Crystal record: BePr3PTe4 (P-43m)

BePr3PTe4 was built from BeLa3PSe4 (P-43m; itself a randomly generated crystal) by replacing La by Pr, then replacing Se by Te.

Method
PBEsol: plane-wave DFT (VASP), gave the structure
PET-OMat-S: machine-learned potential, relaxed for itself

Computing times, on virtual CPUs of a shared server
Method | k-points | One run
PBEsol (VASP) | 5×5×5 | 5.9 min on 8 CPUs
PET-OMat-S | n/a | under 1 s on 1 CPU
One run is the wall time to compute the 9-atom cell from scratch, at fixed geometry with those k-points, plus any analysis of its bands, orbitals and charges, which differs between methods.

A machine-learned potential finds that this structure, once disturbed, distorts and gains at least 80 meV per atom. The density of states is a broadened average over interpolated bands, and can be 20% or more from the value at the Fermi level itself. The formation energy's elemental references include orthorhombic P. PBEsol: Without U the 4f levels lie too near the Fermi level. The spins were started parallel, and another order may lie lower.

Structure
The crystal is cubic (P-43m). Its primitive cell in extended XYZ format, in Å:
9
Lattice="6.6155 0 0 0 6.6155 0 0 0 6.6155" pbc="T T T"
Be 3.308 3.308 3.308
P 0 0 0
Te 1.951 1.951 1.951
Te 4.664 4.664 1.951
Te 4.664 1.951 4.664
Te 1.951 4.664 4.664
Pr 0 3.308 0
Pr 3.308 0 0
Pr 0 0 3.308

Stability
At 0 K, PET-OMat-S finds a vibration that is very soft or unstable.

Properties
Method | Formation energy (eV/atom) | Spin moment per atom (μB) | Volume per atom (Å³) | Density of states at E_F (states/eV per atom)
PBEsol | −0.817 | 0.67 | 32.17 | 3.45
PET-OMat-S | −0.944 | n/a | 33.77 | n/a

It has no band gap in PBEsol, and the states at the Fermi level are mainly Pr f.